Relaxed crystal structures

La2IrCu (P21/m), relaxed in r2SCAN:
{"group": "P2_1/m", "cell": {"a": 5.915, "b": 4.419, "c": 7.993, "beta": 110.52}, "sites": [["La", "2e", 0.2224, 0.25, 0.4394], ["La", "2e", 0.2332, 0.25, 0.9256], ["Ir", "2e", 0.6587, 0.25, 0.286], ["Cu", "2e", 0.6485, 0.25, 0.7869]]}

La2IrAu (P21/m), relaxed in r2SCAN:
{"group": "P2_1/m", "cell": {"a": 6.307, "b": 4.293, "c": 8.227, "beta": 110.56}, "sites": [["La", "2e", 0.2202, 0.25, 0.4485], ["La", "2e", 0.2281, 0.25, 0.9144], ["Ir", "2e", 0.7, 0.25, 0.2929], ["Au", "2e", 0.6732, 0.25, 0.7917]]}

La2RhAu (P21/m), relaxed in r2SCAN:
{"group": "P2_1/m", "cell": {"a": 6.312, "b": 4.252, "c": 8.219, "beta": 109.53}, "sites": [["La", "2e", 0.2235, 0.25, 0.4475], ["La", "2e", 0.2241, 0.25, 0.9137], ["Rh", "2e", 0.7033, 0.25, 0.2944], ["Au", "2e", 0.6669, 0.25, 0.7923]]}

Nd2IrAg (P21/m), relaxed in r2SCAN:
{"group": "P2_1/m", "cell": {"a": 5.948, "b": 4.53, "c": 7.921, "beta": 111.68}, "sites": [["Nd", "2e", 0.2114, 0.25, 0.441], ["Nd", "2e", 0.2418, 0.25, 0.9205], ["Ir", "2e", 0.665, 0.25, 0.2894], ["Ag", "2e", 0.6752, 0.25, 0.7894]]}

Nd2IrAg (P21/m), relaxed in PBEsol:
{"group": "P2_1/m", "cell": {"a": 5.841, "b": 4.515, "c": 7.778, "beta": 111.21}, "sites": [["Nd", "2e", 0.2105, 0.25, 0.4388], ["Nd", "2e", 0.2394, 0.25, 0.9219], ["Ir", "2e", 0.6615, 0.25, 0.29], ["Ag", "2e", 0.6729, 0.25, 0.7883]]}

Nd2RhAg (P21/m), relaxed in r2SCAN:
{"group": "P2_1/m", "cell": {"a": 5.921, "b": 4.557, "c": 7.868, "beta": 111.03}, "sites": [["Nd", "2e", 0.2125, 0.25, 0.4394], ["Nd", "2e", 0.2371, 0.25, 0.9239], ["Rh", "2e", 0.6712, 0.25, 0.2894], ["Ag", "2e", 0.6679, 0.25, 0.7881]]}
